Relaxed structures from a DFT study of the aqueous equilibrium [Ge(HO2)(OH)4]⁻ + H2O ⇌ [Ge(HO2)(OH)5]²⁻ + H⁺; ligand, in any protonation state: peroxide

They can include metastable forms and fragments. Learned potentials proposed many of the starting structures.

A dissolved species (1 Ge, 6 H and 7 O atoms, charge -2, singlet), relaxed in B3LYP-D4 in a continuum of water:
14
pbc="F F F"
Ge -0.29 -0.193 0.001
O 2.59 -0.051 0.15
O 1.504 -1.037 0.092
O -0.233 0.098 1.889
O 0.584 1.529 -0.233
O -2.027 0.564 -0.068
O -0.247 -0.456 -1.892
O -0.98 -1.943 0.212
H 2.068 0.787 -0.005
H 0.608 -0.255 2.21
H 0.567 1.721 -1.182
H -1.934 1.527 -0.101
H -1.115 -0.196 -2.233
H -1.094 -2.095 1.161

A dissolved species (1 Ge, 4 H and 6 O atoms, charge -2, singlet), relaxed in B3LYP-D4 in a continuum of water:
11
pbc="F F F"
Ge -0.253 -0.324 0.076
O 1.387 0.925 -0.077
O 0.923 2.292 0.199
O -0.003 -0.674 -1.716
O 0.819 -1.336 1.172
O -1.221 1.041 0.59
O -1.54 -1.702 0.209
H -0.051 2.051 0.424
H 0.682 -0.06 -2.024
H 1.632 -0.826 1.312
H -2.375 -1.388 -0.166

A dissolved species (1 Ge, 4 H and 6 O atoms, charge -2, singlet), relaxed in B3LYP-D4 in a continuum of water:
11
pbc="F F F"
Ge 0.08 0.082 -0.135
O 1.282 -1.183 -0.891
O 1.555 -2.281 0.077
O -0.952 1.51 0.577
O 0.6 -0.432 1.535
O 0.838 1.292 -1.293
O -1.383 -0.802 -0.811
H 0.389 2.144 -1.186
H -1.31 1.25 1.439
H -2.18 -0.297 -0.588
H 1.082 -1.284 1.277

A dissolved species (1 Ge, 6 H and 7 O atoms, charge -2, singlet), relaxed in B3LYP-D4 in a continuum of water:
14
pbc="F F F"
Ge 0.12 0.097 -0.198
O 0.21 -1.59 0.845
O -0.744 -1.611 1.96
O 0.029 1.716 -1.182
O -1.007 -0.817 -1.444
O 1.214 0.95 1.118
O -1.434 0.608 0.833
O 1.642 -0.558 -1.131
H 0.758 1.713 -1.819
H -1.19 -0.2 -2.167
H 1.434 0.284 1.784
H -2.211 0.421 0.286
H -1.246 -0.768 1.77
H 2.425 -0.245 -0.656

A dissolved species (1 Ge, 6 H and 7 O atoms, charge -2, singlet), relaxed in B3LYP-D4 in a continuum of water:
14
pbc="F F F"
Ge 0.15 0.037 -0.27
O 0.129 -1.632 0.801
O -0.883 -1.629 1.866
O 0.181 1.612 -1.327
O -1.006 -0.779 -1.541
O 1.267 0.895 1.019
O -1.398 0.621 0.76
O 1.645 -0.77 -1.129
H 0.659 2.299 -0.841
H -1.112 -0.171 -2.287
H 1.432 0.264 1.734
H -2.171 0.508 0.188
H -1.326 -0.754 1.667
H 2.434 -0.5 -0.639

A dissolved species (1 Ge, 4 H and 6 O atoms, charge -2, singlet), relaxed in B3LYP-D4 in a continuum of water:
11
pbc="F F F"
Ge 0.013 -0.186 0.097
O 0.067 1.664 0.269
O 1.165 2.164 1.132
O -1.455 0.095 -1.096
O 1.031 -0.987 -1.208
O -1.06 -1.347 1.033
O 1.358 -0.384 1.364
H 0.506 -1.037 -2.021
H -1.282 0.864 -1.659
H -1.91 -1.428 0.573
H 1.565 0.583 1.517

A dissolved species with 12 outer waters (1 Ge, 30 H and 19 O atoms, charge -2, singlet), relaxed in B3LYP-D4 in a continuum of water:
50
pbc="F F F"
Ge -0.18 0.097 -0.676
O 2.725 0.423 -0.594
O 1.714 -0.626 -0.626
O -0.097 0.304 1.228
O 0.598 1.841 -0.847
O -1.96 0.772 -0.664
O -0.204 -0.017 -2.559
O -0.639 -1.713 -0.541
H 2.139 1.221 -0.743
H 0.378 -0.459 1.593
H 0.45 2.173 -1.751
H -2.137 1.198 0.188
H -0.308 -0.934 -2.855
H -1.197 -1.896 0.24
O 0.981 4.044 0.644
H 1.828 4.403 0.341
H 0.827 3.238 0.079
O -0.231 2.402 -3.712
H -1.112 2.659 -3.361
H -0.19 1.441 -3.475
O 3.397 0.698 2.132
H 3.241 0.629 1.163
H 2.656 1.272 2.438
O 1.111 2.197 2.742
H 0.621 1.529 2.195
H 1.149 2.974 2.142
O 2.199 -1.881 1.695
H 2.016 -1.514 0.788
H 2.634 -1.125 2.139
O -0.149 -3.221 -2.713
H -0.411 -2.768 -1.871
H 0.806 -3.003 -2.783
O 2.521 -2.264 -2.587
H 2.229 -1.625 -1.878
H 2.712 -1.708 -3.357
O -2.294 -2.369 1.776
H -1.463 -2.717 2.179
H -2.401 -1.48 2.185
O -3.893 -1.187 -0.46
H -3.206 -0.486 -0.587
H -3.485 -1.775 0.199
O -2.347 0.275 2.677
H -1.491 0.346 2.17
H -2.107 0.417 3.604
O -2.68 2.728 -2.374
H -3.443 2.402 -2.874
H -2.435 1.981 -1.76
O 0.116 -3.207 2.854
H 0.862 -2.686 2.458
H 0.147 -3.006 3.801
